Relaxed crystal structures

RbLuF4 (P4/mbm), relaxed in r2SCAN:
{"group": "P4/mbm", "cell": {"a": 5.729, "c": 6.936}, "sites": [["Rb", "2c", 0, 0.5, 0.5], ["Lu", "2a", 0, 0, 0], ["F", "4e", 0, 0, 0.3028], ["F", "4g", 0.1696, 0.6696, 0]]}

NaLuF4 (P21/c), relaxed in r2SCAN:
{"group": "P2_1/c", "cell": {"a": 6.177, "b": 5.125, "c": 6.152, "beta": 111.67}, "sites": [["Lu", "2a", 0, 0, 0], ["Na", "2d", 0.5, 0, 0.5], ["F", "4e", 0.8614, 0.2761, 0.1802], ["F", "4e", 0.3158, 0.2018, 0.1401]]}

CsLuF4 (Cmcm), relaxed in r2SCAN:
{"group": "Cmcm", "cell": {"a": 4.328, "b": 17.389, "c": 6.771}, "sites": [["Cs", "4c", 0, 0.3214, 0.25], ["Lu", "4c", 0, 0.0791, 0.25], ["F", "4a", 0, 0, 0], ["F", "4c", 0, 0.571, 0.25], ["F", "8f", 0, 0.1671, 0.0417]]}

RbLuF4 (Cmcm), relaxed in r2SCAN:
{"group": "Cmcm", "cell": {"a": 4.294, "b": 15.952, "c": 6.879}, "sites": [["Rb", "4c", 0, 0.1592, 0.25], ["Lu", "4c", 0, 0.4558, 0.25], ["F", "4c", 0, 0.3252, 0.25], ["F", "4c", 0, 0.9693, 0.25], ["F", "8f", 0, 0.4274, 0.563]]}

CsLuF4 (Cmcm), relaxed in r2SCAN:
{"group": "Cmcm", "cell": {"a": 4.314, "b": 16.804, "c": 6.878}, "sites": [["Cs", "4c", 0, 0.165, 0.25], ["Lu", "4c", 0, 0.4583, 0.25], ["F", "4c", 0, 0.3336, 0.25], ["F", "4c", 0, 0.9685, 0.25], ["F", "8f", 0, 0.4313, 0.5626]]}

CsLuF4 (Cmcm), relaxed in r2SCAN:
{"group": "Cmcm", "cell": {"a": 4.315, "b": 14.041, "c": 8.427}, "sites": [["Cs", "4c", 0, 0.7321, 0.25], ["Lu", "4a", 0, 0, 0], ["F", "4b", 0, 0.5, 0], ["F", "4c", 0, 0.9668, 0.25], ["F", "8f", 0, 0.1465, 0.0486]]}

RbLuF4 (Cmcm), relaxed in r2SCAN:
{"group": "Cmcm", "cell": {"a": 4.297, "b": 13.197, "c": 8.296}, "sites": [["Rb", "4c", 0, 0.7312, 0.25], ["Lu", "4a", 0, 0, 0], ["F", "4b", 0, 0.5, 0], ["F", "4c", 0, 0.9569, 0.25], ["F", "8f", 0, 0.1545, 0.058]]}

TlBF4 (I41/amd), relaxed in r2SCAN:
{"group": "I4_1/amd", "origin": 2, "cell": {"a": 7.614, "c": 7.021}, "sites": [["Tl", "4a", 0, 0.75, 0.125], ["B", "4b", 0, 0.25, 0.375], ["F", "16h", 0, 0.1002, 0.2584]]}
